Relaxed surfaces of Ti5Cu2O11 (P1)

Miller indices refer to the conventional cell with roughly a = 8.8 Å, b = 3.7 Å, c = 15.1 Å, alpha = 89.9°, beta = 110.3°, gamma = 89.1°. A slab's termination, or an adsorbate's site, needn't be the most stable one. Unless it was free, the lattice is the bulk crystal's, which may come from another functional.

A (010) slab (8 Cu, 44 O and 20 Ti atoms), relaxed in r2SCAN+U with the first 34 atoms held:
72
Lattice="8.8143 0 0 3.5955 14.1498 0 0 0 22.0484" pbc="T T F"
O 3.568 1.281 8.796
Ti 1.79 1.638 8.787
O 8.417 2.292 8.813
O 1.888 3.581 8.77
Ti 9.121 4.303 8.787
O 6.892 4.899 8.816
O 9.184 6.2 8.769
Ti 7.563 6.892 8.79
O 5.39 7.461 8.824
O 7.678 8.813 8.75
Ti 5.917 9.539 8.796
O 3.877 9.968 8.827
O 6.113 11.37 8.79
Ti 4.308 12.259 8.806
O 11.122 12.424 8.843
O 4.832 13.891 8.795
Cu 7.517 12.116 9.68
Cu 4.917 1.938 9.82
O 7.542 0.234 10.714
O 1.272 1.661 10.666
Ti 8.12 1.888 10.695
O 6.293 2.745 10.701
O 8.551 4.119 10.671
Ti 6.472 4.573 10.7
O 4.806 5.339 10.72
O 7.06 6.699 10.671
Ti 4.899 7.147 10.707
O 3.261 7.926 10.729
O 5.539 9.262 10.678
Ti 3.35 9.757 10.709
O 3.958 11.826 10.688
Ti 10.671 12.561 10.716
O 8.862 12.759 10.713
O 10.492 10.448 10.761
O 3.457 8.046 6.524
O 4.971 5.481 6.551
O 7.577 0.222 6.722
O 6.306 2.863 6.656
O 8.485 4.054 6.947
O 10.5 10.42 6.929
O 3.864 11.757 6.936
O 1.175 1.666 6.972
Ti 8.21 1.938 7.003
Ti 6.619 4.684 6.985
O 7.065 6.691 6.972
Ti 5.058 7.273 6.967
O 5.54 9.259 7
Ti 3.433 9.869 7.02
Ti 10.673 12.583 7.074
O 8.927 12.685 7.141
Cu 4.837 2.144 7.461
Cu 9.072 9.656 7.829
Cu 7.984 13.954 7.973
Cu 4.419 0.076 11.51
Cu 9.054 9.679 11.663
Cu 7.616 11.867 12.06
O 3.448 1.319 12.329
Ti 1.738 1.565 12.474
O 8.341 2.314 12.491
Ti 8.919 4.172 12.53
O 6.909 4.9 12.506
Ti 7.458 6.831 12.479
O 7.702 8.774 12.547
Ti 5.817 9.447 12.474
O 3.968 10.02 12.526
Ti 4.214 12.205 12.526
O 11.23 12.409 12.536
O 5.503 7.506 12.589
O 4.774 13.878 12.844
O 9.021 6.073 12.929
O 6.103 11.261 12.912
O 1.655 3.424 13.019

A (010) slab (8 Cu, 44 O and 20 Ti atoms), relaxed in r2SCAN+U with the first 19 atoms held:
72
Lattice="8.8143 0 0 3.5955 14.1498 0 0 0 22.0484" pbc="T T F"
O 1.655 3.424 6.527
O 9.021 6.073 6.616
O 6.103 11.261 6.633
O 4.774 13.878 6.702
Ti 8.919 4.172 7.015
O 6.909 4.9 7.039
O 5.503 7.506 6.957
O 7.702 8.774 6.998
O 3.968 10.02 7.019
Ti 4.214 12.205 7.019
O 11.23 12.409 7.009
Ti 1.738 1.565 7.071
O 8.341 2.314 7.055
Ti 7.458 6.831 7.066
Ti 5.817 9.447 7.071
O 3.448 1.319 7.216
Cu 7.616 11.867 7.485
Cu 9.054 9.679 7.883
Cu 4.419 0.076 8.035
Ti 10.709 12.556 8.737
O 8.822 12.684 8.675
O 7.42 0.214 8.825
Ti 8.04 1.875 8.785
Ti 6.411 4.55 8.779
O 4.763 5.365 8.832
Ti 4.902 7.154 8.768
O 3.264 7.923 8.787
Ti 3.337 9.75 8.767
O 10.471 10.427 8.784
O 1.202 1.617 8.908
O 6.218 2.739 8.892
O 8.558 4.113 8.885
O 7.099 6.694 8.893
O 5.578 9.278 8.881
O 4.026 11.895 8.861
Cu 4.784 1.969 9.735
Cu 7.612 12.087 9.981
O 11.197 12.475 10.644
O 6.828 4.889 10.738
O 5.369 7.464 10.714
O 3.857 9.959 10.69
O 8.308 2.218 10.764
O 1.81 3.56 10.826
O 9.187 6.186 10.809
Ti 7.587 6.942 10.848
O 7.753 8.841 10.838
O 6.131 11.381 10.801
Ti 4.379 12.253 10.848
Ti 1.628 1.656 10.945
Ti 9.051 4.322 10.853
Ti 5.989 9.555 10.871
O 4.898 13.898 10.852
O 3.531 1.454 11.054
Cu 7.956 14.026 11.557
Cu 9.106 9.71 11.735
O 8.859 12.582 12.112
Cu 4.813 2.239 12.177
Ti 10.604 12.55 12.359
Ti 6.559 4.693 12.548
Ti 4.988 7.248 12.541
Ti 3.409 9.862 12.477
Ti 8.012 1.899 12.564
O 8.408 4.087 12.628
O 7.02 6.69 12.614
O 5.52 9.256 12.601
O 3.866 11.75 12.622
O 0.995 1.679 12.703
O 10.496 10.478 12.651
O 7.423 0.184 12.833
O 3.393 8.045 12.949
O 6.276 2.882 13.022
O 4.887 5.479 12.952

A (010) slab with CO added as an adsorbate (1 C, 8 Cu, 45 O and 20 Ti atoms), relaxed in r2SCAN+U with the first 19 atoms held:
74
Lattice="8.8143 0 0 3.5955 14.1498 0 0 0 22.0484" pbc="T T F"
O 3.457 8.046 6.527
O 4.971 5.481 6.554
O 7.577 0.222 6.725
O 6.306 2.863 6.659
O 10.5 10.42 6.932
O 3.864 11.757 6.939
O 1.175 1.666 6.975
Ti 8.21 1.938 7.006
O 8.485 4.054 6.95
Ti 6.619 4.684 6.988
O 7.065 6.691 6.975
Ti 5.058 7.273 6.97
O 5.54 9.259 7.003
Ti 3.433 9.869 7.023
Ti 10.673 12.583 7.077
O 8.927 12.685 7.144
Cu 4.837 2.144 7.464
Cu 9.072 9.656 7.832
Cu 7.984 13.954 7.976
O 3.559 1.346 8.584
Ti 1.703 1.626 8.72
Ti 9.103 4.305 8.739
Ti 7.625 6.924 8.716
Ti 6.014 9.581 8.703
Ti 4.351 12.251 8.717
O 8.33 2.216 8.814
O 6.867 4.898 8.817
O 9.233 6.168 8.771
O 5.379 7.454 8.83
O 7.759 8.827 8.774
O 6.156 11.411 8.812
O 4.889 13.88 8.762
O 1.86 3.546 8.852
O 3.871 9.96 8.859
O 11.158 12.478 8.901
Cu 7.596 12.049 9.76
Cu 4.708 1.978 9.951
O 1.105 1.567 10.642
O 6.199 2.779 10.667
O 8.557 4.094 10.67
O 4.78 5.386 10.742
O 7.141 6.689 10.655
O 5.65 9.274 10.651
O 4.064 11.898 10.676
O 7.336 0.198 10.826
Ti 7.938 1.881 10.829
Ti 6.423 4.578 10.782
Ti 4.953 7.169 10.798
O 3.323 7.955 10.84
Ti 3.436 9.768 10.83
O 10.571 10.407 10.923
Ti 10.783 12.526 10.907
O 8.87 12.461 11.051
Cu 8.035 14.046 11.431
Cu 9.176 9.617 11.814
O 3.586 1.416 11.851
Ti 1.89 1.53 12.291
Ti 5.988 9.489 12.419
Ti 8.946 4.144 12.494
O 6.915 4.925 12.546
Ti 7.537 6.817 12.453
Ti 4.467 12.223 12.475
O 8.189 2.362 12.556
O 5.597 7.532 12.594
O 4.147 10.078 12.585
O 7.801 8.752 12.651
O 6.303 11.312 12.735
O 11.473 12.425 12.652
O 5.033 13.903 12.844
O 1.688 3.33 12.892
O 9.091 6.023 12.897
Cu 8.128 11.871 12.93
C 9.189 12.015 14.357
O 9.815 12.079 15.3

A (010) slab with CO added as an adsorbate (1 C, 8 Cu, 45 O and 20 Ti atoms), relaxed in r2SCAN+U with the first 19 atoms held:
74
Lattice="8.8143 0 0 3.5955 14.1498 0 0 0 22.0484" pbc="T T F"
O 3.457 8.046 6.527
O 4.971 5.481 6.554
O 7.577 0.222 6.725
O 6.306 2.863 6.659
O 10.5 10.42 6.932
O 3.864 11.757 6.939
O 1.175 1.666 6.975
Ti 8.21 1.938 7.006
O 8.485 4.054 6.95
Ti 6.619 4.684 6.988
O 7.065 6.691 6.975
Ti 5.058 7.273 6.97
O 5.54 9.259 7.003
Ti 3.433 9.869 7.023
Ti 10.673 12.583 7.077
O 8.927 12.685 7.144
Cu 4.837 2.144 7.464
Cu 9.072 9.656 7.832
Cu 7.984 13.954 7.976
O 3.559 1.348 8.58
Ti 1.699 1.624 8.72
Ti 9.102 4.305 8.739
Ti 7.627 6.925 8.717
Ti 6.003 9.569 8.712
Ti 4.348 12.242 8.723
O 8.331 2.211 8.813
O 1.859 3.543 8.848
O 6.869 4.894 8.815
O 9.234 6.168 8.769
O 5.371 7.452 8.829
O 7.751 8.827 8.765
O 6.148 11.402 8.793
O 4.891 13.872 8.766
O 3.864 9.961 8.858
O 11.163 12.47 8.904
Cu 7.627 12.074 9.654
Cu 4.711 2.021 9.925
O 1.107 1.57 10.64
O 7.131 6.679 10.648
O 6.208 2.774 10.67
O 8.561 4.092 10.668
O 4.775 5.372 10.733
O 5.646 9.27 10.669
O 4.066 11.889 10.705
O 7.369 0.179 10.845
Ti 7.942 1.872 10.834
Ti 6.427 4.578 10.787
Ti 4.93 7.157 10.779
O 3.304 7.927 10.819
Ti 3.4 9.756 10.836
Ti 10.833 12.502 10.921
O 10.555 10.408 10.976
O 8.901 12.519 10.976
Cu 8.07 14.127 11.367
O 3.579 1.454 11.843
Cu 7.652 11.817 12.153
Ti 1.886 1.534 12.292
Ti 7.545 6.827 12.444
Ti 8.948 4.147 12.492
O 6.921 4.915 12.544
Ti 5.956 9.411 12.453
Cu 9.401 9.865 12.538
Ti 4.453 12.201 12.529
O 8.202 2.354 12.556
O 5.572 7.506 12.601
O 7.784 8.729 12.618
O 4.09 10.022 12.579
O 11.469 12.417 12.692
O 5.044 13.882 12.822
O 1.687 3.333 12.898
O 9.096 6.029 12.885
O 6.194 11.221 13.032
C 10.114 10.33 14.148
O 10.532 10.594 15.167

A (010) slab with CO added as an adsorbate (1 C, 8 Cu, 45 O and 20 Ti atoms), relaxed in r2SCAN+U with the first 19 atoms held:
74
Lattice="8.8143 0 0 3.5955 14.1498 0 0 0 22.0484" pbc="T T F"
O 1.655 3.424 6.527
O 9.021 6.073 6.616
O 6.103 11.261 6.633
O 4.774 13.878 6.702
Ti 8.919 4.172 7.015
O 6.909 4.9 7.039
O 5.503 7.506 6.957
O 7.702 8.774 6.998
O 3.968 10.02 7.019
Ti 4.214 12.205 7.019
O 11.23 12.409 7.009
Ti 1.738 1.565 7.071
O 8.341 2.314 7.055
Ti 7.458 6.831 7.066
Ti 5.817 9.447 7.071
O 3.448 1.319 7.216
Cu 7.616 11.867 7.485
Cu 9.054 9.679 7.883
Cu 4.419 0.076 8.035
O 8.791 12.686 8.637
Ti 10.596 12.553 8.712
O 7.445 0.204 8.834
Ti 8.035 1.859 8.785
Ti 6.409 4.547 8.772
O 4.761 5.361 8.83
Ti 4.897 7.151 8.76
O 3.262 7.922 8.785
Ti 3.332 9.753 8.76
O 10.468 10.426 8.8
O 1.227 1.621 8.908
O 6.229 2.736 8.867
O 8.567 4.126 8.885
O 7.098 6.686 8.897
O 5.579 9.268 8.886
O 4.052 11.868 8.866
Cu 4.781 1.954 9.665
O 8.308 2.241 10.748
O 6.823 4.873 10.739
O 5.365 7.452 10.715
O 3.863 9.952 10.687
O 11.143 12.503 10.667
O 1.833 3.576 10.8
Ti 9.069 4.299 10.83
O 9.187 6.169 10.827
Ti 7.585 6.913 10.848
O 7.754 8.816 10.828
O 6.132 11.38 10.785
Ti 4.383 12.26 10.764
O 4.877 13.89 10.823
Ti 1.765 1.645 10.859
Ti 5.998 9.541 10.859
O 3.572 1.404 10.961
Cu 9.082 9.733 11.726
Cu 7.605 11.974 11.663
Cu 4.839 2.083 12.103
Ti 10.803 12.585 12.417
Ti 8.139 1.942 12.537
Ti 6.544 4.641 12.537
Ti 5.004 7.222 12.534
Ti 3.414 9.834 12.464
O 8.413 4.04 12.639
O 7.012 6.669 12.616
O 5.526 9.252 12.595
O 10.511 10.46 12.615
O 3.837 11.78 12.62
O 8.937 12.726 12.619
O 1.103 1.685 12.655
O 7.558 0.187 12.88
O 6.268 2.823 12.945
O 4.889 5.45 12.946
O 3.4 8.032 12.939
Cu 8.004 14.073 13.385
C 3.555 1.079 14.411
O 3.082 1.84 15.106

A (010) slab with CO added as an adsorbate (1 C, 8 Cu, 45 O and 20 Ti atoms), relaxed in r2SCAN+U with the first 19 atoms held:
74
Lattice="8.8143 0 0 3.5955 14.1498 0 0 0 22.0484" pbc="T T F"
O 1.655 3.424 6.527
O 9.021 6.073 6.616
O 6.103 11.261 6.633
O 4.774 13.878 6.702
Ti 8.919 4.172 7.015
O 6.909 4.9 7.039
O 5.503 7.506 6.957
O 7.702 8.774 6.998
O 3.968 10.02 7.019
Ti 4.214 12.205 7.019
O 11.23 12.409 7.009
Ti 1.738 1.565 7.071
O 8.341 2.314 7.055
Ti 7.458 6.831 7.066
Ti 5.817 9.447 7.071
O 3.448 1.319 7.216
Cu 7.616 11.867 7.485
Cu 9.054 9.679 7.883
Cu 4.419 0.076 8.035
Ti 10.701 12.548 8.733
O 8.819 12.682 8.68
O 7.42 0.207 8.813
Ti 8.027 1.866 8.779
Ti 6.392 4.539 8.766
O 4.749 5.358 8.814
Ti 4.894 7.147 8.758
O 3.255 7.919 8.774
Ti 3.335 9.745 8.762
O 10.47 10.427 8.786
O 1.208 1.621 8.912
O 6.207 2.726 8.915
O 8.552 4.113 8.889
O 7.09 6.69 8.893
O 5.571 9.272 8.882
O 4.031 11.89 8.86
Cu 4.817 1.997 9.859
Cu 7.636 12.081 10.02
O 11.205 12.486 10.637
O 8.291 2.205 10.736
O 6.793 4.883 10.714
O 5.342 7.449 10.708
O 3.846 9.954 10.686
O 6.132 11.365 10.809
Ti 4.385 12.247 10.843
O 4.922 13.886 10.846
Ti 1.665 1.646 10.918
O 1.774 3.568 10.855
Ti 9.008 4.295 10.855
O 9.151 6.151 10.862
Ti 7.55 6.919 10.869
O 7.734 8.818 10.856
Ti 5.974 9.542 10.874
O 3.542 1.513 11.111
Cu 7.978 14.097 11.551
Cu 9.091 9.7 11.732
O 8.844 12.604 12.041
Ti 10.59 12.55 12.341
Ti 7.987 1.886 12.516
Ti 6.459 4.612 12.499
Ti 4.95 7.222 12.53
Ti 3.395 9.857 12.47
O 8.3 4.003 12.647
O 6.954 6.658 12.612
O 5.487 9.236 12.601
O 10.475 10.488 12.641
O 3.856 11.743 12.617
O 0.967 1.655 12.676
O 6.11 2.798 12.743
O 7.388 0.17 12.851
O 4.823 5.442 12.937
O 3.36 8.037 12.938
Cu 4.393 2.071 13.041
C 3.295 1.734 14.397
O 2.668 1.492 15.311

A (010) slab (8 Cu, 44 O and 20 Ti atoms), relaxed in r2SCAN+U with the first 19 atoms held:
72
Lattice="8.8143 0 0 3.5955 14.1498 0 0 0 22.0484" pbc="T T F"
O 1.655 3.424 6.527
O 9.021 6.073 6.616
O 6.103 11.261 6.633
O 4.774 13.878 6.702
Ti 8.919 4.172 7.015
O 6.909 4.9 7.039
O 5.503 7.506 6.957
O 7.702 8.774 6.998
O 3.968 10.02 7.019
Ti 4.214 12.205 7.019
O 11.23 12.409 7.009
Ti 1.738 1.565 7.071
O 8.341 2.314 7.055
Ti 7.458 6.831 7.066
Ti 5.817 9.447 7.071
O 3.448 1.319 7.216
Cu 7.616 11.867 7.485
Cu 9.054 9.679 7.883
Cu 4.419 0.076 8.035
O 8.795 12.687 8.633
Ti 10.603 12.555 8.712
O 7.44 0.21 8.831
Ti 8.043 1.861 8.785
Ti 6.42 4.554 8.779
O 4.769 5.358 8.84
Ti 4.891 7.151 8.758
O 3.255 7.915 8.775
Ti 3.327 9.75 8.758
O 10.466 10.428 8.799
O 1.219 1.619 8.911
O 6.241 2.742 8.893
O 8.573 4.126 8.884
O 7.103 6.686 8.894
O 5.571 9.252 8.882
O 4.054 11.866 8.861
Cu 4.817 1.962 9.731
O 6.855 4.892 10.744
O 5.366 7.449 10.714
O 3.844 9.932 10.682
O 6.097 11.34 10.748
O 11.178 12.513 10.652
O 8.342 2.234 10.763
O 1.851 3.571 10.788
Ti 9.09 4.327 10.827
O 9.217 6.192 10.798
Ti 7.607 6.923 10.834
O 7.764 8.818 10.811
Ti 5.987 9.51 10.849
Ti 4.385 12.265 10.766
O 4.929 13.894 10.829
Ti 1.687 1.665 10.907
O 3.584 1.481 11.067
Cu 7.608 11.794 11.621
Cu 4.517 0.006 11.685
Cu 9.102 9.704 11.728
Cu 4.849 2.338 12.178
Ti 10.788 12.595 12.402
O 8.948 12.703 12.419
Ti 4.998 7.239 12.54
Ti 3.41 9.84 12.461
Ti 8.103 1.956 12.565
O 8.466 4.09 12.619
Ti 6.603 4.709 12.559
O 7.047 6.695 12.61
O 5.523 9.244 12.596
O 10.511 10.464 12.63
O 3.847 11.772 12.601
O 1.079 1.708 12.678
O 7.553 0.209 12.854
O 3.391 8.026 12.926
O 6.333 2.905 13.042
O 4.921 5.471 12.965

A (010) slab with H2O added as an adsorbate (8 Cu, 2 H, 45 O and 20 Ti atoms), relaxed in r2SCAN+U with the first 19 atoms held:
75
Lattice="8.8143 0 0 3.5955 14.1498 0 0 0 22.0484" pbc="T T F"
O 1.655 3.424 6.527
O 9.021 6.073 6.616
O 6.103 11.261 6.633
O 4.774 13.878 6.702
Ti 8.919 4.172 7.015
O 6.909 4.9 7.039
O 5.503 7.506 6.957
O 7.702 8.774 6.998
O 3.968 10.02 7.019
Ti 4.214 12.205 7.019
O 11.23 12.409 7.009
Ti 1.738 1.565 7.071
O 8.341 2.314 7.055
Ti 7.458 6.831 7.066
Ti 5.817 9.447 7.071
O 3.448 1.319 7.216
Cu 7.616 11.867 7.485
Cu 9.054 9.679 7.883
Cu 4.419 0.076 8.035
Ti 10.696 12.554 8.726
O 8.811 12.68 8.681
O 7.409 0.215 8.811
Ti 8.034 1.872 8.781
Ti 6.406 4.55 8.775
O 4.758 5.363 8.825
Ti 4.895 7.153 8.757
O 3.266 7.936 8.8
Ti 3.355 9.765 8.795
O 10.479 10.425 8.789
O 1.2 1.618 8.906
O 6.216 2.738 8.886
O 8.559 4.113 8.884
O 7.099 6.689 8.89
O 5.577 9.285 8.887
O 4.033 11.889 8.859
Cu 4.783 1.973 9.734
Cu 7.62 12.07 10.004
O 11.192 12.494 10.623
O 6.827 4.882 10.73
O 5.368 7.451 10.694
O 3.885 9.983 10.74
O 8.306 2.218 10.757
O 1.808 3.557 10.822
Ti 9.054 4.323 10.843
O 9.189 6.186 10.807
Ti 7.589 6.947 10.837
O 7.738 8.84 10.818
O 6.138 11.38 10.847
Ti 4.375 12.25 10.845
O 4.909 13.896 10.829
Ti 1.628 1.648 10.935
Ti 5.957 9.557 10.886
O 3.531 1.461 11.054
Cu 7.962 14.036 11.547
Cu 9.087 9.727 11.7
O 8.847 12.575 12.092
Cu 4.809 2.247 12.178
Ti 10.605 12.583 12.332
Ti 6.559 4.691 12.539
Ti 4.976 7.223 12.5
Ti 8.015 1.917 12.555
O 8.409 4.075 12.623
O 7.014 6.678 12.602
O 5.556 9.182 12.633
Ti 3.363 9.843 12.574
O 10.474 10.483 12.632
O 3.818 11.842 12.613
O 0.993 1.669 12.699
O 7.399 0.204 12.83
O 3.352 8.009 12.856
O 6.273 2.884 13.027
O 4.885 5.463 12.953
H 4.219 11.187 14.433
O 4.006 10.254 14.62
H 4.868 9.816 14.668

A (010) slab with H2O added as an adsorbate (8 Cu, 2 H, 45 O and 20 Ti atoms), relaxed in r2SCAN+U with the first 19 atoms held:
75
Lattice="8.8143 0 0 3.5955 14.1498 0 0 0 22.0484" pbc="T T F"
O 1.655 3.424 6.527
O 9.021 6.073 6.616
O 6.103 11.261 6.633
O 4.774 13.878 6.702
Ti 8.919 4.172 7.015
O 6.909 4.9 7.039
O 5.503 7.506 6.957
O 7.702 8.774 6.998
O 3.968 10.02 7.019
Ti 4.214 12.205 7.019
O 11.23 12.409 7.009
Ti 1.738 1.565 7.071
O 8.341 2.314 7.055
Ti 7.458 6.831 7.066
Ti 5.817 9.447 7.071
O 3.448 1.319 7.216
Cu 7.616 11.867 7.485
Cu 9.054 9.679 7.883
Cu 4.419 0.076 8.035
Ti 10.709 12.556 8.736
O 8.823 12.685 8.673
O 7.418 0.213 8.822
Ti 8.04 1.873 8.783
Ti 6.411 4.55 8.775
Ti 4.931 7.171 8.809
O 3.283 7.922 8.807
Ti 3.333 9.747 8.761
O 10.469 10.425 8.784
O 1.204 1.617 8.905
O 6.218 2.738 8.888
O 8.56 4.11 8.883
O 4.776 5.382 8.859
O 7.107 6.705 8.899
O 5.587 9.28 8.887
O 4.022 11.896 8.858
Cu 4.787 1.969 9.733
Cu 7.603 12.091 9.969
O 11.194 12.479 10.643
O 6.84 4.885 10.725
O 3.846 9.964 10.679
O 8.315 2.21 10.759
O 1.818 3.558 10.816
Ti 9.061 4.324 10.84
O 9.193 6.185 10.794
O 5.42 7.494 10.777
O 6.124 11.38 10.777
Ti 4.382 12.258 10.836
O 4.904 13.899 10.843
Ti 1.635 1.657 10.939
Ti 7.591 6.945 10.861
O 7.757 8.849 10.903
Ti 5.983 9.545 10.884
O 3.537 1.452 11.052
Cu 7.962 14.024 11.552
Cu 9.113 9.731 11.774
O 8.858 12.583 12.12
Cu 4.82 2.233 12.177
Ti 10.608 12.559 12.361
Ti 6.567 4.673 12.522
Ti 3.408 9.878 12.457
Ti 8.026 1.899 12.559
O 8.415 4.067 12.616
O 7.093 6.622 12.638
O 5.469 9.364 12.623
O 3.862 11.763 12.613
O 1.009 1.677 12.699
Ti 4.973 7.244 12.667
O 10.494 10.503 12.695
O 7.431 0.184 12.844
O 4.884 5.463 12.922
O 3.368 8.047 12.925
O 6.284 2.869 13.026
H 6.656 7.354 14.522
H 5.86 8.659 14.535
O 5.757 7.7 14.647

A (010) slab with H2O added as an adsorbate (8 Cu, 2 H, 45 O and 20 Ti atoms), relaxed in r2SCAN+U with the first 19 atoms held:
75
Lattice="8.8143 0 0 3.5955 14.1498 0 0 0 22.0484" pbc="T T F"
O 3.457 8.046 6.527
O 4.971 5.481 6.554
O 7.577 0.222 6.725
O 6.306 2.863 6.659
O 10.5 10.42 6.932
O 3.864 11.757 6.939
O 1.175 1.666 6.975
Ti 8.21 1.938 7.006
O 8.485 4.054 6.95
Ti 6.619 4.684 6.988
O 7.065 6.691 6.975
Ti 5.058 7.273 6.97
O 5.54 9.259 7.003
Ti 3.433 9.869 7.023
Ti 10.673 12.583 7.077
O 8.927 12.685 7.144
Cu 4.837 2.144 7.464
Cu 9.072 9.656 7.832
Cu 7.984 13.954 7.976
O 3.566 1.349 8.587
Ti 1.708 1.626 8.718
Ti 9.109 4.308 8.731
Ti 7.596 6.913 8.748
Ti 6.009 9.575 8.706
Ti 4.348 12.249 8.72
O 8.334 2.215 8.81
O 1.865 3.549 8.838
O 6.857 4.893 8.821
O 9.212 6.172 8.793
O 5.375 7.441 8.832
O 7.754 8.82 8.778
O 6.15 11.404 8.779
O 4.899 13.875 8.76
O 3.869 9.963 8.852
O 11.166 12.483 8.894
Cu 7.634 12.062 9.638
Cu 4.725 2.013 9.931
O 1.115 1.571 10.631
O 6.22 2.782 10.666
O 8.575 4.084 10.654
O 7.09 6.662 10.705
O 5.629 9.277 10.652
O 4.058 11.899 10.696
O 7.369 0.186 10.828
Ti 7.946 1.87 10.813
Ti 6.436 4.591 10.798
O 4.771 5.361 10.786
Ti 4.938 7.147 10.788
O 3.3 7.927 10.784
Ti 3.402 9.741 10.815
O 10.54 10.416 10.886
Ti 10.825 12.511 10.915
O 8.9 12.53 10.953
Cu 8.061 14.117 11.375
Cu 9.108 9.627 11.734
O 3.581 1.442 11.863
Cu 7.642 11.782 12.12
Ti 1.882 1.519 12.291
Ti 5.936 9.434 12.433
O 8.226 2.339 12.544
Ti 8.973 4.115 12.463
Ti 4.431 12.198 12.522
O 6.966 4.859 12.567
Ti 7.584 6.795 12.562
O 5.485 7.555 12.609
O 7.77 8.718 12.603
O 4.073 10.032 12.552
O 11.445 12.406 12.675
O 5.021 13.882 12.827
O 1.709 3.317 12.911
O 9.15 6.015 12.85
O 6.171 11.229 13.027
H 5.918 6.829 14.364
O 6.85 6.686 14.616
H 6.898 5.776 14.932

A (010) slab with H2O added as an adsorbate (8 Cu, 2 H, 45 O and 20 Ti atoms), relaxed in r2SCAN+U with the first 19 atoms held:
75
Lattice="8.8143 0 0 3.5955 14.1498 0 0 0 22.0484" pbc="T T F"
O 3.457 8.046 6.527
O 4.971 5.481 6.554
O 7.577 0.222 6.725
O 6.306 2.863 6.659
O 10.5 10.42 6.932
O 3.864 11.757 6.939
O 1.175 1.666 6.975
Ti 8.21 1.938 7.006
O 8.485 4.054 6.95
Ti 6.619 4.684 6.988
O 7.065 6.691 6.975
Ti 5.058 7.273 6.97
O 5.54 9.259 7.003
Ti 3.433 9.869 7.023
Ti 10.673 12.583 7.077
O 8.927 12.685 7.144
Cu 4.837 2.144 7.464
Cu 9.072 9.656 7.832
Cu 7.984 13.954 7.976
O 3.574 1.352 8.595
Ti 1.715 1.624 8.713
Ti 7.622 6.921 8.717
Ti 6.002 9.569 8.711
Ti 4.345 12.246 8.722
O 8.315 2.216 8.813
Ti 9.073 4.289 8.773
O 6.859 4.882 8.822
O 9.22 6.154 8.795
O 5.372 7.452 8.827
O 7.755 8.825 8.775
O 6.144 11.398 8.788
O 4.901 13.871 8.753
O 1.837 3.54 8.867
O 3.864 9.958 8.855
O 11.164 12.478 8.894
Cu 7.625 12.067 9.644
Cu 4.728 2.001 9.945
O 1.121 1.555 10.614
O 7.117 6.685 10.643
O 6.197 2.755 10.745
O 8.511 4.066 10.72
O 4.775 5.367 10.715
O 5.624 9.276 10.665
O 4.052 11.892 10.701
O 7.376 0.187 10.81
Ti 7.962 1.878 10.824
Ti 6.432 4.559 10.803
Ti 4.926 7.144 10.774
O 3.294 7.923 10.797
Ti 3.394 9.742 10.819
O 10.533 10.411 10.892
Ti 10.815 12.522 10.914
O 8.89 12.54 10.958
Cu 8.038 14.118 11.397
Cu 9.109 9.633 11.765
O 3.537 1.42 11.905
Cu 7.633 11.782 12.124
Ti 1.829 1.522 12.295
Ti 7.54 6.829 12.425
Ti 5.915 9.426 12.452
Ti 4.419 12.197 12.528
O 8.327 2.241 12.558
Ti 8.997 4.139 12.602
O 6.849 4.967 12.573
O 5.555 7.517 12.594
O 7.764 8.74 12.641
O 4.062 10.017 12.564
O 11.431 12.407 12.676
O 9.105 6.04 12.813
O 4.994 13.88 12.839
O 1.745 3.363 12.892
O 6.159 11.229 13.026
H 7.265 4.216 14.346
O 8.157 3.917 14.603
H 8.076 2.955 14.672
